Relaxed structures: P63/mmc Hf(0001) on Pnnm PtGe2(110)

14 cells of Hf(0001) on 5 of PtGe2(110), with [5-4-10] along [1-10]; the film is strained by +0.7% and +0.6% in the plane and −0.2% along its normal. The learned potential PET-MAD placed the film on the substrate, for up to three pairs of terminations. DFT then relaxed up to 6 Å on each side of the interface, with the rest of the substrate held and the rest of the film rigid, and the same atoms of each slab alone.

The interface (Ge60Hf70Pt30), relaxed in r2SCAN+rVV10:
160
Lattice="0 8.4735 0 -14.6926 0 0 0 0 36" pbc="T T F"
Ge -14.691 5.331 6.502
Ge -11.752 5.331 6.502
Ge -8.814 5.331 6.502
Ge -5.875 5.331 6.502
Ge -2.937 5.331 6.502
Ge -13.222 1.192 7.242
Ge -10.284 1.192 7.242
Ge -7.345 1.192 7.242
Ge -4.406 1.192 7.242
Ge -1.468 1.192 7.242
Pt -13.222 3.556 7.922
Pt -10.283 3.556 7.922
Pt -7.345 3.556 7.922
Pt -4.406 3.556 7.922
Pt -1.468 3.556 7.922
Pt -11.755 7.73 7.922
Pt -8.817 7.73 7.922
Pt -5.878 7.73 7.922
Pt -2.939 7.73 7.922
Pt -0.001 7.73 7.922
Ge -13.224 5.91 8.873
Ge -10.286 5.91 8.873
Ge -7.347 5.91 8.873
Ge -4.409 5.91 8.873
Ge -1.47 5.91 8.873
Ge -11.754 2.859 9.844
Ge -8.815 2.859 9.844
Ge -5.877 2.859 9.844
Ge -2.938 2.859 9.844
Ge 0 2.859 9.844
Ge -11.753 0.401 10.169
Ge -8.814 0.401 10.169
Ge -5.876 0.401 10.169
Ge -2.937 0.401 10.169
Ge 0.001 0.401 10.169
Ge -13.223 5.796 11.341
Ge -10.285 5.796 11.341
Ge -7.346 5.796 11.341
Ge -4.407 5.796 11.341
Ge -1.469 5.796 11.341
Pt -11.754 3.914 12.126
Pt -8.816 3.914 12.126
Pt -5.877 3.914 12.126
Pt -2.938 3.914 12.126
Pt 0 3.914 12.126
Pt -13.223 8.151 12.126
Pt -10.285 8.151 12.126
Pt -7.346 8.151 12.126
Pt -4.408 8.151 12.126
Pt -1.469 8.151 12.126
Ge -13.23 2.02 12.854
Ge -10.3 2.025 12.856
Ge -7.355 2.04 12.885
Ge -4.407 2.034 12.855
Ge -1.465 2.024 12.865
Ge -8.813 7.434 14.069
Ge -5.882 7.434 14.078
Ge -11.765 7.466 14.113
Ge -2.95 7.459 14.117
Ge -0.003 7.458 14.156
Ge -14.671 4.981 14.425
Ge -11.692 4.992 14.398
Ge -8.723 4.96 14.449
Ge -2.981 4.986 14.435
Ge -5.923 4.949 14.486
Ge -13.25 1.817 15.308
Ge -10.275 1.882 15.287
Ge -7.359 1.92 15.327
Ge -4.414 1.943 15.291
Ge -1.431 1.857 15.317
Pt -8.826 0.107 16.269
Pt -5.845 0.164 16.257
Pt -13.129 4.249 16.262
Pt -10.183 4.268 16.326
Pt -1.51 4.27 16.292
Pt -11.773 0.099 16.411
Pt -2.932 0.18 16.36
Pt -4.475 4.257 16.464
Pt -14.689 0.062 16.582
Pt -7.347 4.187 16.64
Ge -4.525 6.681 17.217
Ge -13.113 6.532 17.301
Ge -1.555 6.605 17.254
Ge -10.221 6.651 17.26
Ge -7.348 6.713 17.253
Ge -11.767 2.507 17.504
Ge -14.668 2.612 17.517
Ge -8.866 2.3 17.645
Ge -2.9 2.526 17.595
Ge -5.818 2.349 17.666
Hf -5.269 0.064 19.234
Hf -9.406 4.888 19.213
Hf -2.042 0.579 19.281
Hf -12.678 4.375 19.277
Hf -6.283 5.494 19.427
Hf -8.472 8.008 19.381
Hf -13.631 1.211 19.531
Hf -3.188 6.12 19.533
Hf -1.167 3.73 19.586
Hf -0.012 6.765 19.585
Hf -11.549 7.311 19.593
Hf -10.575 1.907 19.766
Hf -7.377 2.642 19.83
Hf -4.252 3.161 19.79
Hf -6.988 0.6 21.929
Hf -3.885 1.172 21.915
Hf -0.817 1.841 21.93
Hf -11.232 5.422 21.889
Hf -8.144 6.086 21.86
Hf -4.977 6.726 21.945
Hf -10.116 0.043 22.013
Hf -12.4 2.509 22.02
Hf -14.334 4.913 21.955
Hf -1.786 7.36 21.973
Hf -13.293 7.958 22.003
Hf -9.175 3.152 22.083
Hf -5.977 3.783 22.105
Hf -2.783 4.381 22.063
Hf -5.284 0.08 24.487
Hf -2.136 0.685 24.487
Hf -13.68 1.29 24.487
Hf -10.532 1.896 24.487
Hf -7.383 2.501 24.487
Hf -4.235 3.106 24.487
Hf -1.087 3.712 24.487
Hf -12.631 4.317 24.487
Hf -9.482 4.922 24.487
Hf -6.334 5.527 24.487
Hf -3.186 6.133 24.487
Hf -0.037 6.738 24.487
Hf -11.581 7.343 24.487
Hf -8.433 7.948 24.487
Hf -10.181 0.077 27.045
Hf -7.033 0.683 27.045
Hf -3.884 1.288 27.045
Hf -0.736 1.893 27.045
Hf -12.28 2.498 27.045
Hf -9.132 3.104 27.045
Hf -5.983 3.709 27.045
Hf -2.835 4.314 27.045
Hf -14.379 4.919 27.045
Hf -11.231 5.525 27.045
Hf -8.082 6.13 27.045
Hf -4.934 6.735 27.045
Hf -1.785 7.34 27.045
Hf -13.33 7.946 27.045
Hf -5.286 0.078 29.457
Hf -2.138 0.683 29.457
Hf -13.682 1.289 29.457
Hf -10.534 1.894 29.457
Hf -7.385 2.499 29.457
Hf -4.237 3.104 29.457
Hf -1.088 3.71 29.457
Hf -12.633 4.315 29.457
Hf -9.484 4.92 29.457
Hf -6.336 5.525 29.457
Hf -3.187 6.131 29.457
Hf -0.039 6.736 29.457
Hf -11.583 7.341 29.457
Hf -8.435 7.946 29.457

The strained slab of P63/mmc Hf(0001) alone (Hf70), relaxed in r2SCAN+rVV10:
70
Lattice="0 8.4735 0 -14.6926 0 0 0 0 23.04" pbc="T T F"
Hf -5.27 0.099 6.607
Hf -2.122 0.705 6.607
Hf -13.666 1.31 6.608
Hf -10.517 1.916 6.607
Hf -7.37 2.52 6.608
Hf -4.22 3.126 6.608
Hf -1.072 3.731 6.608
Hf -12.617 4.336 6.607
Hf -9.468 4.941 6.608
Hf -6.319 5.547 6.608
Hf -3.171 6.152 6.607
Hf -0.022 6.757 6.607
Hf -11.567 7.363 6.607
Hf -8.418 7.968 6.607
Hf -10.177 0.107 8.965
Hf -7.028 0.711 8.966
Hf -3.88 1.317 8.966
Hf -0.732 1.922 8.966
Hf -12.276 2.527 8.966
Hf -9.128 3.132 8.966
Hf -5.979 3.738 8.966
Hf -2.831 4.343 8.966
Hf -14.375 4.948 8.966
Hf -11.226 5.554 8.966
Hf -8.078 6.159 8.966
Hf -4.929 6.764 8.966
Hf -1.781 7.369 8.965
Hf -13.325 7.974 8.966
Hf -5.288 0.102 11.519
Hf -2.139 0.708 11.519
Hf -13.683 1.313 11.519
Hf -10.535 1.918 11.519
Hf -7.387 2.523 11.519
Hf -4.238 3.129 11.519
Hf -1.09 3.734 11.519
Hf -12.634 4.339 11.519
Hf -9.486 4.944 11.519
Hf -6.337 5.55 11.519
Hf -3.189 6.155 11.519
Hf -0.04 6.76 11.519
Hf -11.584 7.365 11.519
Hf -8.436 7.971 11.519
Hf -10.184 0.1 14.077
Hf -7.036 0.705 14.077
Hf -3.888 1.31 14.077
Hf -0.739 1.915 14.077
Hf -12.283 2.521 14.077
Hf -9.135 3.126 14.077
Hf -5.987 3.731 14.077
Hf -2.838 4.336 14.077
Hf -14.382 4.942 14.077
Hf -11.234 5.547 14.077
Hf -8.085 6.152 14.077
Hf -4.937 6.757 14.077
Hf -1.789 7.363 14.077
Hf -13.333 7.968 14.077
Hf -5.29 0.101 16.489
Hf -2.141 0.706 16.489
Hf -13.685 1.311 16.489
Hf -10.537 1.916 16.489
Hf -7.388 2.522 16.489
Hf -4.24 3.127 16.489
Hf -1.092 3.732 16.489
Hf -12.636 4.337 16.489
Hf -9.487 4.942 16.489
Hf -6.339 5.548 16.489
Hf -3.191 6.153 16.489
Hf -0.042 6.758 16.489
Hf -11.586 7.364 16.489
Hf -8.438 7.969 16.489
